Relaxed point defects in Y2Ti2O7 (Fd-3m)

Each is one defect in a periodic cell, named by the atoms that it adds and removes. Nearby atoms may have rearranged, and its site needn't be the most stable one. Unless it was free, the lattice is the bulk crystal's, which may come from another functional.

O in place of one Ti atom (O57Ti15Y16, charge +5, atomic moments summing to 0.8 μB), loosely relaxed in r2SCAN:
88
Lattice="0 10.0946 0 -10.0946 0 0 0 0 10.0946" pbc="T T T"
Y -7.578 2.491 0.004
Ti -0.005 5.036 0.04
Y -10.033 10.005 -0.001
Ti -5.084 0.111 0.079
Ti -2.512 2.393 0.114
Y -5.173 5.091 0.12
Ti -7.548 7.575 0.06
O -1.269 3.751 0.717
O -6.278 8.849 0.785
O -8.829 1.233 1.224
O -1.685 1.221 1.225
O -5.872 1.303 1.23
O -3.783 3.376 1.158
O -3.757 6.327 1.204
O -3.766 9.301 1.205
O -8.816 4.186 1.252
O -0.79 6.266 1.265
O -8.795 8.395 1.27
O -6.717 6.337 1.377
O -1.243 8.805 1.672
O -6.253 3.837 1.809
Y -4.999 7.646 2.428
Y -7.534 10.052 2.422
Y -10.075 2.495 2.479
Ti -7.646 4.955 2.465
Y -2.523 5.023 2.501
Ti -0.01 7.557 2.518
Ti -2.532 10.034 2.486
Ti -4.89 2.668 2.619
O -3.771 1.199 3.248
O -8.775 6.303 3.322
O -1.265 0.815 3.733
O -6.226 1.737 3.746
O -1.175 3.79 3.739
O -6.316 8.821 3.745
O -3.316 8.826 3.736
O -8.336 3.734 3.753
O -3.991 3.703 3.795
O -1.274 6.806 3.763
O -9.351 8.817 3.789
O -3.683 6.362 4.025
O -8.837 1.195 4.113
O -6.321 5.969 4.073
Ti -7.571 2.301 4.822
Y -2.439 2.416 4.917
Ti -0.067 0.019 5.007
Y -10.01 5.078 4.975
Y -7.735 7.727 5.016
Ti -2.52 7.672 5.031
Y -5.014 10.048 4.977
O -5.486 5.499 5.072
O -1.343 8.941 5.839
O -6.795 1.085 6.182
O -0.726 1.348 6.249
O -7.203 3.661 6.234
O -5.841 6.029 6.235
O -1.612 6.428 6.237
O -3.853 8.318 6.231
O -3.839 1.318 6.26
O -8.673 3.362 6.267
O -8.901 9.307 6.291
O -8.815 6.346 6.354
O -1.197 3.879 6.687
O -6.373 8.66 6.782
Y -5.421 2.23 7.538
O -3.691 3.812 7.481
Ti -2.218 5.299 7.51
Y -0.001 7.714 7.499
Ti -7.598 9.95 7.542
Y -2.557 0.114 7.596
Ti -0.024 2.468 7.669
Ti -4.935 7.66 7.697
Y -7.665 5.192 7.84
O -8.849 1.246 8.341
O -3.679 6.327 8.28
O -3.15 3.868 8.71
O -6.381 0.717 8.817
O -1.322 1.761 8.783
O -9.299 3.806 8.811
O -1.125 5.973 8.795
O -6.257 6.748 8.832
O -8.404 8.772 8.818
O -4.202 8.891 8.791
O -1.286 8.898 8.793
O -6.277 3.758 8.876
O -3.849 1.352 9.244
O -8.772 6.28 9.479
Y -2.476 7.586 10.09

O in place of one Ti atom (O57Ti15Y16, charge +3, atomic moments summing to 0.9 μB), loosely relaxed in r2SCAN:
88
Lattice="0 10.0946 0 -10.0946 0 0 0 0 10.0946" pbc="T T T"
Ti -0.012 5.06 0.027
Y -9.995 9.955 0.013
Ti -5.067 0.137 0.069
Ti -2.502 2.467 0.072
Y -5.073 5.039 0.06
Ti -7.489 7.564 0.094
O -1.231 3.757 0.723
O -6.251 8.87 0.786
O -8.824 1.23 1.222
O -1.687 1.239 1.195
O -5.863 1.319 1.214
O -3.742 3.38 1.229
O -8.797 4.154 1.235
O -3.726 6.324 1.181
O -3.738 9.31 1.18
O -0.784 6.283 1.253
O -8.76 8.402 1.285
O -6.664 6.351 1.403
O -1.213 8.811 1.69
O -6.215 3.854 1.808
Ti -7.622 4.932 2.43
Y -4.932 7.663 2.438
Y -7.494 10.081 2.426
Y -0.001 2.492 2.463
Ti -10.067 7.544 2.546
Ti -2.502 10.061 2.47
Ti -4.869 2.679 2.648
Y -2.53 5.075 2.577
O -3.757 1.217 3.242
O -8.736 6.298 3.305
O -1.247 0.839 3.729
O -6.228 1.716 3.736
O -8.309 3.737 3.74
O -1.17 3.788 3.742
O -3.295 8.885 3.732
O -1.179 6.749 3.789
O -9.332 8.806 3.8
O -6.305 8.8 3.75
O -4.001 3.696 3.858
O -3.74 6.399 3.974
O -8.822 1.184 4.108
O -6.352 5.88 4.115
Ti -7.579 2.276 4.835
Y -2.426 2.434 4.94
Ti -2.66 7.489 4.899
Y -9.988 5.055 4.97
Y -7.712 7.722 5.045
Y -4.993 10.046 4.981
Ti -0.119 10.059 5.024
O -5.713 5.336 5.169
O -1.342 8.913 5.82
O -6.763 1.121 6.193
O -8.777 3.252 6.208
O -1.727 6.37 6.232
O -3.873 8.323 6.19
O -3.824 1.298 6.251
O -0.753 1.322 6.26
O -7.349 3.657 6.285
O -5.979 6.094 6.275
O -8.896 9.316 6.29
O -8.849 6.341 6.358
O -1.182 3.868 6.668
O -6.385 8.69 6.777
Y -0.118 7.714 7.38
O -3.742 3.875 7.467
Ti -2.279 5.195 7.524
Y -2.529 0.128 7.588
Y -5.353 2.273 7.56
Ti -7.594 9.944 7.559
Ti -0.029 2.479 7.655
Ti -4.889 7.687 7.667
Y -7.643 5.262 7.87
O -3.637 6.442 8.288
O -8.862 1.241 8.358
O -6.375 0.739 8.813
O -1.333 1.779 8.76
O -9.284 3.811 8.773
O -1.109 5.942 8.769
O -8.388 8.748 8.813
O -1.267 8.904 8.785
O -4.2 8.952 8.755
O -6.306 3.777 8.871
O -3.269 3.979 8.865
O -6.226 6.773 8.853
O -3.851 1.392 9.239
O -8.716 6.249 9.569
Y -7.608 2.481 10.031
Y -2.462 7.582 10.054

O in place of one Ti atom (O57Ti15Y16, charge -1, atomic moments summing to 0.9 μB), loosely relaxed in r2SCAN:
88
Lattice="0 10.0946 0 -10.0946 0 0 0 0 10.0946" pbc="T T T"
Y -5.121 5.071 0.043
Ti -7.641 7.569 -0.001
Y -2.589 7.573 0.003
Y -0.113 0.006 0.065
Ti -9.996 4.96 0.073
O -1.22 3.69 0.799
O -6.362 8.852 0.824
O -3.819 3.357 1.066
O -1.885 1.155 1.169
O -8.875 1.257 1.24
O -5.871 1.268 1.249
O -6.788 6.309 1.217
O -3.834 9.243 1.237
O -8.763 4.212 1.265
O -0.781 6.227 1.305
O -3.791 6.289 1.322
O -8.869 8.373 1.276
O -1.3 8.763 1.674
O -6.221 3.861 1.834
Y -2.481 4.851 2.377
Y -7.585 0 2.483
Ti -0.038 7.493 2.54
Y -5.14 7.621 2.456
Ti -2.586 10.01 2.485
Ti -5.025 2.559 2.558
Y -9.833 2.659 2.607
Ti -7.413 5.159 2.667
O -3.835 1.051 3.357
O -8.883 6.293 3.363
O -3.859 3.545 3.568
O -1.246 0.766 3.706
O -6.321 6.143 3.712
O -3.36 8.62 3.733
O -6.257 1.815 3.824
O -8.271 3.832 3.816
O -1.157 3.766 3.779
O -1.312 6.776 3.827
O -9.315 8.836 3.768
O -6.343 8.907 3.784
O -8.788 1.289 4.195
O -3.672 6.018 4.466
Ti -10.002 0.078 4.938
Y -2.471 2.353 4.868
Y -7.554 7.53 5.037
Y -5.113 0.026 5.073
Ti -7.437 2.681 5.148
Y -0.113 5.111 5.128
Ti -2.428 7.696 5.147
O -4.451 5.191 5.208
O -1.288 8.917 5.878
O -6.343 3.72 6.131
O -3.718 4.428 6.074
O -0.765 1.305 6.222
O -6.786 1.22 6.28
O -3.789 1.307 6.299
O -8.896 3.375 6.281
O -8.883 6.342 6.331
O -3.816 8.37 6.303
O -8.868 9.291 6.303
O -6.107 6.414 6.411
O -1.653 6.395 6.403
O -1.322 3.816 6.763
O -6.308 8.896 6.79
Ti -7.614 0 7.53
Ti -0.04 2.516 7.498
Y -7.557 5.061 7.532
Ti -5.144 7.495 7.516
Y -5.116 2.5 7.596
Y -10.054 7.656 7.595
Y -2.626 10.075 7.617
Ti -2.425 5.127 7.698
O -8.85 1.292 8.346
O -3.821 6.295 8.372
O -3.352 3.727 8.635
O -6.349 0.831 8.824
O -1.292 1.676 8.772
O -9.321 3.778 8.828
O -8.41 8.849 8.833
O -4.267 8.84 8.837
O -1.31 8.833 8.847
O -6.339 3.794 8.898
O -1.301 5.851 8.932
O -6.32 6.794 8.894
O -3.825 1.24 9.252
O -8.878 6.321 9.294
Y -7.632 2.462 9.997
Ti -2.558 2.477 10.032
Ti -5.107 10.086 10.07

O in place of one Ti atom (O57Ti15Y16, charge -5, atomic moments summing to 0.9 μB), loosely relaxed in r2SCAN:
88
Lattice="0 10.0946 0 -10.0946 0 0 0 0 10.0946" pbc="T T T"
Y -7.555 2.519 0.03
Y -5.073 5.04 0.012
O -1.285 3.77 0.776
O -6.324 8.81 0.783
O -8.863 1.239 1.234
O -5.892 1.237 1.24
O -1.732 1.254 1.248
O -3.831 3.313 1.188
O -8.857 4.196 1.242
O -6.793 6.259 1.187
O -3.803 6.294 1.238
O -0.821 6.299 1.238
O -3.792 9.27 1.234
O -8.833 8.37 1.257
O -1.273 8.819 1.698
O -6.308 3.786 1.752
Y -10.056 2.529 2.542
Y -2.572 5.025 2.533
Ti -0.044 7.542 2.545
Y -7.601 10.067 2.497
Ti -2.546 10.056 2.541
Ti -5.001 2.6 2.604
Ti -7.485 5.103 2.607
Y -5.034 7.537 2.556
O -3.833 1.186 3.302
O -8.903 6.261 3.304
O -4.029 3.686 3.688
O -6.398 6.067 3.689
O -1.284 0.783 3.766
O -6.297 1.767 3.798
O -8.338 3.791 3.791
O -1.229 3.772 3.767
O -1.242 6.76 3.795
O -9.304 8.811 3.766
O -3.344 8.842 3.786
O -6.331 8.866 3.765
O -3.698 6.378 3.897
O -8.857 1.238 4.195
Y -5.081 0.023 5.026
Y -2.564 2.541 5.027
Y -10.081 5.034 5.03
Y -7.547 7.527 5.043
Ti -0.025 10.071 5.048
Ti -7.486 2.603 5.099
Ti -2.695 7.4 5.071
O -1.296 8.806 5.844
O -6.401 3.686 6.071
O -6.797 1.184 6.258
O -3.806 1.243 6.289
O -0.823 1.241 6.293
O -8.906 3.31 6.261
O -8.854 6.291 6.292
O -3.794 6.299 6.306
O -1.501 6.277 6.273
O -3.828 8.591 6.266
O -8.859 9.269 6.298
O -3.705 3.906 6.376
O -6.197 6.381 6.387
O -1.25 3.795 6.76
O -6.305 8.844 6.758
Ti -2.691 5.083 7.406
Ti -5.023 7.4 7.404
Ti -0.04 2.547 7.543
Y -5.046 2.554 7.54
Y -7.555 5.03 7.529
Y -0.032 7.53 7.53
Y -2.571 10.048 7.522
Ti -7.555 10.056 7.549
O -8.847 1.251 8.365
O -3.819 6.279 8.599
O -6.328 0.788 8.812
O -1.278 1.701 8.815
O -9.309 3.768 8.811
O -3.347 3.791 8.837
O -1.29 5.849 8.802
O -6.301 6.754 8.846
O -8.397 8.818 8.818
O -4.248 8.807 8.797
O -1.28 8.816 8.812
O -6.328 3.77 8.868
O -3.798 1.241 9.271
O -8.856 6.298 9.272
Y -0.038 0.003 10.051
Ti -2.555 2.541 10.057
Ti -0.026 5.037 10.07
Ti -7.559 7.541 10.055
Y -2.558 7.529 10.061
Ti -5.05 10.065 10.068

Y in place of one O atom (O55Ti16Y17, charge +3), loosely relaxed in r2SCAN:
88
Lattice="0 10.0946 0 -10.0946 0 0 0 0 10.0946" pbc="T T T"
Ti -7.531 7.646 0.072
Y -2.542 7.697 0.063
O -1.248 3.826 0.751
O -6.231 9.026 0.96
O -3.549 9.547 1.046
O -1.502 1.329 1.194
O -3.758 3.501 1.209
O -8.869 4.251 1.215
O -0.83 6.314 1.245
O -8.738 1.253 1.269
O -6.766 6.269 1.318
O -3.811 6.379 1.286
O -8.765 8.252 1.397
O -6.354 3.666 1.577
O -1.131 8.844 1.688
Ti -2.19 0.108 2.415
Y -10.054 2.61 2.426
Y -2.441 5.072 2.42
Ti -4.947 2.828 2.481
Ti -7.638 4.968 2.492
Y -5.015 10.078 2.539
Ti -0.029 7.444 2.562
Y -5.237 7.127 2.721
Y -7.979 9.911 2.707
O -3.548 1.475 3.071
O -8.884 6.194 3.371
O -6.232 1.561 3.593
O -8.311 3.62 3.685
O -1.251 3.784 3.732
O -3.412 8.928 3.689
O -1.131 0.836 3.774
O -4.172 3.849 3.834
O -6.389 5.665 3.841
O -1.355 6.755 3.758
O -9.389 8.701 3.916
O -6.362 8.758 3.858
O -3.879 6.332 4.31
O -8.765 1.125 4.367
Y -2.542 2.458 4.92
Ti -7.529 2.448 4.969
Ti -2.637 7.659 4.958
Y -0.117 5.048 5.081
Y -7.673 7.49 5.128
Ti -5.054 4.994 5.162
Ti -0.029 10.055 5.174
Y -5.237 9.896 5.489
O -6.282 3.687 5.828
O -1.356 8.859 5.863
O -3.81 1.236 6.239
O -8.814 3.297 6.231
O -6.765 1.204 6.347
O -0.83 1.277 6.304
O -8.924 6.269 6.346
O -5.953 6.276 6.341
O -1.759 6.343 6.274
O -3.881 8.304 6.281
O -3.798 4.234 6.355
O -8.884 9.246 6.423
O -1.253 3.818 6.724
O -6.39 8.776 6.952
Y -2.44 0.104 7.548
Ti -10.082 2.598 7.483
Y -5.001 2.592 7.541
Ti -2.495 5.095 7.522
Ti -7.637 0.03 7.649
Y -7.6 5.047 7.561
Ti -5.055 7.454 7.622
Y -0.114 7.536 7.57
O -8.869 1.307 8.365
O -3.798 6.263 8.382
O -1.249 1.771 8.792
O -6.301 3.829 8.789
O -3.284 3.807 8.811
O -9.278 3.85 8.767
O -1.253 5.894 8.799
O -4.17 8.786 8.764
O -1.25 8.885 8.834
O -6.354 0.945 8.949
O -6.281 6.792 8.931
O -8.312 8.932 8.996
O -3.758 1.314 9.116
O -8.815 6.386 9.319
Ti -4.948 0.04 9.788
Y -10.054 0.096 10.007
Y -7.672 2.617 10
Ti -2.482 2.603 10.013
Ti -10.083 5.134 10.018
Y -5.001 5.078 10.025

Y in place of one O atom (O55Ti16Y17, charge +5), loosely relaxed in r2SCAN:
88
Lattice="0 10.0946 0 -10.0946 0 0 0 0 10.0946" pbc="T T T"
Ti -7.648 7.519 -0.001
Y -2.491 7.647 0.059
O -1.292 3.838 0.758
O -6.179 9.217 0.985
O -3.555 9.6 1.021
O -1.475 1.346 1.178
O -3.805 3.41 1.213
O -8.871 4.242 1.221
O -0.813 6.322 1.239
O -8.727 1.259 1.264
O -6.787 6.296 1.31
O -3.802 6.358 1.282
O -8.774 8.305 1.351
O -6.33 3.672 1.613
O -1.145 8.84 1.67
Ti -2.12 0.132 2.39
Y -2.418 5.081 2.435
Y -10.017 2.587 2.485
Ti -7.633 4.945 2.486
Ti -4.937 2.877 2.64
Ti -10.084 7.452 2.559
Y -4.928 10.014 2.605
Y -5.243 7.08 2.723
Y -7.929 9.937 2.677
O -3.554 1.506 3.015
O -6.177 1.543 3.412
O -8.859 6.229 3.358
O -8.339 3.671 3.725
O -1.246 3.786 3.741
O -3.375 8.93 3.689
O -1.145 0.852 3.777
O -4.14 3.911 3.837
O -6.374 5.628 3.836
O -1.338 6.76 3.752
O -9.378 8.732 3.885
O -6.309 8.752 3.864
O -8.772 1.168 4.313
O -3.881 6.342 4.331
Y -2.491 2.467 4.971
Ti -2.611 7.657 4.962
Ti -7.644 2.518 5.094
Y -0.109 5.075 5.063
Y -7.703 7.526 5.105
Ti -5.074 5.043 5.201
Ti -10.087 10.057 5.166
Y -5.24 9.898 5.534
O -6.277 3.689 5.814
O -1.336 8.864 5.86
O -6.786 1.211 6.321
O -3.798 1.239 6.257
O -0.816 1.282 6.294
O -8.825 3.32 6.273
O -3.8 4.237 6.344
O -8.914 6.282 6.333
O -5.984 6.275 6.343
O -1.756 6.344 6.273
O -3.878 8.294 6.279
O -8.858 9.256 6.387
O -1.261 3.812 6.715
O -6.378 8.778 6.979
Y -2.419 0.083 7.536
Y -5.007 2.581 7.548
Ti -2.496 5.106 7.509
Y -0.105 7.55 7.55
Ti -0.078 2.565 7.555
Y -7.638 5.031 7.557
Ti -5.074 7.417 7.576
Ti -7.634 0.037 7.671
O -8.872 1.3 8.372
O -3.801 6.271 8.376
O -4.141 8.781 8.709
O -1.294 1.764 8.778
O -9.314 3.836 8.778
O -6.312 3.828 8.789
O -3.285 3.806 8.811
O -1.262 5.899 8.804
O -1.245 8.874 8.835
O -6.329 0.905 8.938
O -6.27 6.816 8.935
O -8.34 8.889 8.943
O -3.809 1.312 9.216
O -8.823 6.339 9.291
Ti -4.938 9.979 9.745
Y -10.016 0.037 10.03
Y -7.722 2.637 9.979
Ti -2.556 2.594 10.025
Y -5.014 5.07 10.034
Ti -0.075 5.06 10.05

Y in place of one O atom (O55Ti16Y17, charge +4, atomic moments summing to 0.7 μB), loosely relaxed in r2SCAN:
88
Lattice="0 10.0946 0 -10.0946 0 0 0 0 10.0946" pbc="T T T"
Ti -7.622 7.532 0.013
Y -2.516 7.681 0.067
O -1.279 3.834 0.75
O -6.191 9.114 0.982
O -3.533 9.564 1.03
O -1.486 1.341 1.182
O -3.79 3.445 1.206
O -8.874 4.243 1.222
O -0.821 6.32 1.243
O -8.725 1.256 1.266
O -6.782 6.277 1.306
O -3.807 6.367 1.28
O -8.765 8.285 1.366
O -6.348 3.669 1.597
O -1.128 8.847 1.679
Ti -2.148 0.123 2.401
Y -2.444 5.068 2.432
Y -10.027 2.589 2.47
Ti -7.638 4.949 2.494
Ti -4.977 2.83 2.581
Ti 0 7.451 2.557
Y -4.954 10.052 2.568
Y -5.251 7.114 2.706
Y -7.94 9.924 2.69
O -3.532 1.495 3.054
O -8.867 6.217 3.361
O -6.19 1.546 3.51
O -8.329 3.654 3.715
O -1.245 3.785 3.734
O -3.371 8.937 3.685
O -1.125 0.846 3.77
O -4.15 3.88 3.819
O -6.376 5.646 3.83
O -1.342 6.759 3.753
O -9.376 8.719 3.898
O -6.325 8.758 3.86
O -8.762 1.152 4.334
O -3.88 6.347 4.312
Y -2.515 2.461 4.938
Ti -2.618 7.667 4.952
Ti -7.617 2.503 5.079
Y -0.116 5.066 5.065
Y -7.678 7.522 5.119
Ti -5.054 5.028 5.171
Ti -0.002 10.059 5.166
Y -5.244 9.913 5.503
O -6.275 3.699 5.819
O -1.34 8.863 5.859
O -6.778 1.216 6.34
O -3.804 1.244 6.252
O -0.822 1.278 6.297
O -8.815 3.313 6.263
O -3.796 4.237 6.34
O -8.912 6.278 6.336
O -5.958 6.28 6.336
O -1.756 6.347 6.271
O -3.877 8.31 6.274
O -8.867 9.253 6.4
O -1.254 3.819 6.719
O -6.382 8.782 6.959
Y -2.443 0.086 7.548
Y -4.998 2.594 7.548
Ti -2.493 5.105 7.51
Ti -0.07 2.567 7.55
Y -7.615 5.027 7.554
Ti -5.055 7.445 7.59
Y -0.11 7.545 7.561
Ti -7.637 0.03 7.669
O -8.874 1.299 8.371
O -3.797 6.274 8.375
O -4.152 8.798 8.738
O -1.279 1.771 8.783
O -9.298 3.836 8.778
O -6.303 3.83 8.788
O -3.28 3.807 8.808
O -1.255 5.895 8.799
O -1.245 8.88 8.835
O -6.348 0.922 8.946
O -6.27 6.81 8.923
O -8.331 8.901 8.96
O -3.791 1.317 9.176
O -8.817 6.351 9.299
Ti -4.978 10.034 9.791
Y -10.026 0.052 10.029
Y -7.693 2.633 9.986
Ti -2.572 2.579 10.038
Y -5.004 5.074 10.024
Ti -0.068 5.065 10.049

Ti in place of one O atom (O55Ti17Y16, charge +2), loosely relaxed in r2SCAN:
88
Lattice="0 10.0946 0 -10.0946 0 0 0 0 10.0946" pbc="T T T"
Ti -7.548 7.628 0.068
Y -2.529 7.664 0.061
O -1.24 3.81 0.764
O -6.243 9.088 1.111
O -1.57 1.301 1.222
O -3.758 3.435 1.218
O -8.861 4.27 1.209
O -3.641 9.449 1.203
O -8.758 1.266 1.257
O -6.717 6.273 1.29
O -3.79 6.346 1.26
O -0.845 6.306 1.252
O -8.797 8.277 1.37
O -6.356 3.638 1.56
O -1.163 8.831 1.694
Ti -5.024 0.089 2.44
Y -10.049 2.6 2.446
Y -2.48 5.04 2.44
Ti -2.231 0.07 2.455
Ti -4.982 2.69 2.469
Ti -7.597 4.97 2.472
Ti -0.012 7.44 2.567
Y -5.177 7.282 2.653
Y -7.944 9.917 2.696
O -3.641 1.325 3.166
O -8.892 6.176 3.334
O -6.242 1.417 3.543
O -8.258 3.62 3.657
O -1.247 3.785 3.746
O -3.463 8.909 3.714
O -1.162 0.831 3.788
O -4.2 3.769 3.828
O -6.374 5.765 3.821
O -1.345 6.765 3.767
O -6.322 8.817 3.805
O -9.359 8.7 3.917
O -8.796 1.152 4.34
O -3.853 6.312 4.265
Ti -2.654 7.671 4.949
Ti -7.533 2.443 4.972
Y -2.528 2.467 4.956
Ti -5.06 4.999 5.094
Y -0.123 5.095 5.075
Y -7.573 7.513 5.118
Ti -0.011 10.048 5.18
Y -5.171 9.965 5.339
O -6.292 3.709 5.803
O -1.342 8.85 5.855
O -8.814 3.289 6.221
O -6.713 1.233 6.347
O -3.786 1.263 6.273
O -0.842 1.268 6.312
O -3.801 4.239 6.334
O -8.889 6.299 6.313
O -5.905 6.271 6.346
O -1.755 6.342 6.275
O -3.85 8.352 6.309
O -8.887 9.279 6.44
O -1.257 3.821 6.716
O -6.372 8.797 6.853
Ti -0.008 2.593 7.475
Y -7.588 5.05 7.522
Ti -2.542 5.101 7.513
Y -0.114 7.535 7.53
Y -2.482 0.078 7.576
Y -5.016 2.574 7.555
Ti -5.06 7.519 7.621
Ti -7.591 0.053 7.65
O -8.86 1.312 8.346
O -3.801 6.28 8.374
O -1.241 1.757 8.806
O -6.313 3.84 8.775
O -3.294 3.806 8.807
O -9.288 3.861 8.754
O -1.257 5.897 8.795
O -1.245 8.869 8.834
O -6.288 6.82 8.912
O -4.197 8.788 8.851
O -6.356 0.96 8.981
O -8.26 8.957 8.995
O -3.76 1.302 9.188
O -8.819 6.395 9.325
Ti -4.986 0.048 9.934
Y -10.048 0.079 10.016
Y -7.711 2.642 9.978
Ti -2.493 2.594 10.019
Y -5.025 5.068 10.041
Ti -0.013 5.136 10.023

Ti in place of one O atom (O55Ti17Y16, charge +4), loosely relaxed in r2SCAN:
88
Lattice="0 10.0946 0 -10.0946 0 0 0 0 10.0946" pbc="T T T"
Y -2.519 7.665 0.048
O -1.282 3.813 0.76
O -3.58 9.55 1.129
O -1.525 1.318 1.204
O -3.764 3.445 1.211
O -8.874 4.268 1.221
O -0.822 6.313 1.249
O -6.074 9.269 1.223
O -8.731 1.261 1.26
O -6.752 6.292 1.28
O -3.797 6.355 1.258
O -8.744 8.29 1.35
O -6.341 3.642 1.57
O -1.132 8.838 1.674
Ti -2.19 0.082 2.442
Y -2.457 5.073 2.445
Y -10.012 2.562 2.497
Ti -4.978 2.726 2.497
Ti -7.618 4.96 2.491
Ti -4.864 10.083 2.534
Ti -10.076 7.469 2.554
Y -5.207 7.181 2.689
Y -7.848 9.943 2.675
O -3.579 1.395 3.067
O -6.074 1.3 3.347
O -8.884 6.184 3.338
O -8.237 3.616 3.684
O -1.24 3.792 3.736
O -3.495 8.958 3.661
O -1.131 0.849 3.779
O -4.218 3.788 3.823
O -6.381 5.718 3.821
O -1.339 6.801 3.751
O -6.264 8.788 3.83
O -9.326 8.722 3.894
O -8.743 1.172 4.329
O -3.847 6.313 4.272
Y -2.518 2.476 4.951
Ti -2.624 7.642 4.976
Ti -5.061 5.01 5.127
Y -0.162 5.118 5.074
Y -7.613 7.53 5.094
Ti -10.076 10.062 5.149
Ti -7.69 2.55 5.166
Y -5.205 9.928 5.435
O -6.313 3.729 5.828
O -1.339 8.866 5.817
O -6.751 1.242 6.325
O -3.795 1.264 6.263
O -0.822 1.273 6.304
O -8.873 3.373 6.262
O -3.814 4.245 6.332
O -8.904 6.311 6.305
O -5.921 6.291 6.326
O -1.784 6.354 6.264
O -3.847 8.344 6.304
O -8.883 9.276 6.432
O -1.284 3.816 6.718
O -6.382 8.794 6.896
Y -2.454 0.076 7.547
Y -5.024 2.596 7.549
Y -7.599 5.071 7.538
Ti -2.537 5.069 7.548
Y -0.16 7.541 7.503
Ti -0.111 2.553 7.582
Ti -5.061 7.489 7.607
Ti -7.618 0.033 7.657
O -8.874 1.3 8.348
O -3.815 6.283 8.37
O -1.282 1.763 8.803
O -9.32 3.841 8.774
O -6.326 3.841 8.777
O -3.291 3.801 8.815
O -1.284 5.898 8.802
O -4.218 8.795 8.829
O -1.24 8.88 8.828
O -6.312 6.791 8.889
O -6.342 0.95 8.974
O -8.239 8.931 8.998
O -3.764 1.312 9.173
O -8.874 6.354 9.243
Ti -4.979 0.025 9.893
Y -7.722 2.646 9.972
Y -5.025 5.069 10.022
Y -10.011 0.023 10.056
Ti -2.581 2.54 10.077
Ti -0.111 5.035 10.066
Ti -7.691 7.449 10.066

Ti in place of one O atom (O55Ti17Y16, charge +6), loosely relaxed in r2SCAN:
88
Lattice="0 10.0946 0 -10.0946 0 0 0 0 10.0946" pbc="T T T"
Y -2.48 7.583 0.001
O -1.301 3.824 0.775
O -3.632 9.628 1.12
O -1.488 1.319 1.189
O -3.81 3.432 1.209
O -8.873 4.259 1.239
O -0.797 6.312 1.249
O -6.062 9.418 1.215
O -8.74 1.27 1.259
O -6.778 6.306 1.29
O -3.791 6.369 1.268
O -8.758 8.326 1.314
O -6.353 3.648 1.636
O -1.188 8.82 1.657
Ti -2.15 0.102 2.404
Y -10.014 2.568 2.524
Ti -7.625 4.97 2.497
Y -2.436 5.102 2.473
Ti -10.067 7.485 2.546
Ti -4.951 2.812 2.573
Ti -4.832 10.013 2.59
Y -5.204 7.149 2.707
Y -7.854 9.972 2.657
O -3.641 1.393 2.845
O -6.038 1.298 3.266
O -8.854 6.246 3.338
O -3.622 9.02 3.617
O -1.22 0.862 3.799
O -8.323 3.7 3.754
O -4.184 3.802 3.839
O -1.248 3.799 3.751
O -6.362 5.677 3.825
O -1.321 6.811 3.753
O -6.254 8.801 3.804
O -9.354 8.76 3.861
O -8.779 1.215 4.291
O -3.835 6.313 4.291
Y -0.063 5.073 5.041
Y -2.462 2.55 5.069
Ti -2.54 7.521 5.095
Y -7.652 7.563 5.077
Ti -10.083 10.073 5.129
Ti -7.71 2.563 5.172
Ti -5.075 5.034 5.16
Y -5.21 9.921 5.458
O -6.298 3.708 5.803
O -1.33 8.867 5.814
O -6.788 1.231 6.305
O -3.792 1.259 6.255
O -0.801 1.277 6.306
O -8.854 3.372 6.306
O -3.812 4.243 6.343
O -8.881 6.315 6.303
O -5.931 6.275 6.335
O -1.749 6.336 6.282
O -3.846 8.32 6.284
O -8.867 9.281 6.371
O -1.278 3.809 6.725
O -6.378 8.783 6.91
Y -2.434 0.05 7.517
Y -5.042 2.572 7.541
Y -0.069 7.567 7.549
Ti -7.628 0.023 7.64
Ti -0.102 2.54 7.603
Ti -2.537 5.029 7.596
Y -7.616 5.051 7.554
Ti -5.078 7.459 7.568
O -8.877 1.28 8.358
O -3.815 6.281 8.367
O -1.317 1.764 8.79
O -9.333 3.814 8.803
O -6.317 3.83 8.792
O -3.279 3.789 8.828
O -1.281 5.891 8.815
O -4.184 8.798 8.774
O -1.246 8.869 8.822
O -6.345 0.881 8.943
O -6.292 6.832 8.908
O -8.32 8.86 8.915
O -3.816 1.322 9.245
O -8.851 6.309 9.245
Ti -4.947 10.041 9.799
Y -7.732 2.634 9.981
Y -5.036 5.089 10.043
Ti -2.547 2.55 10.091
Ti -0.098 5.023 10.08
Ti -7.706 7.443 10.052
Y -10 10.09 10.052
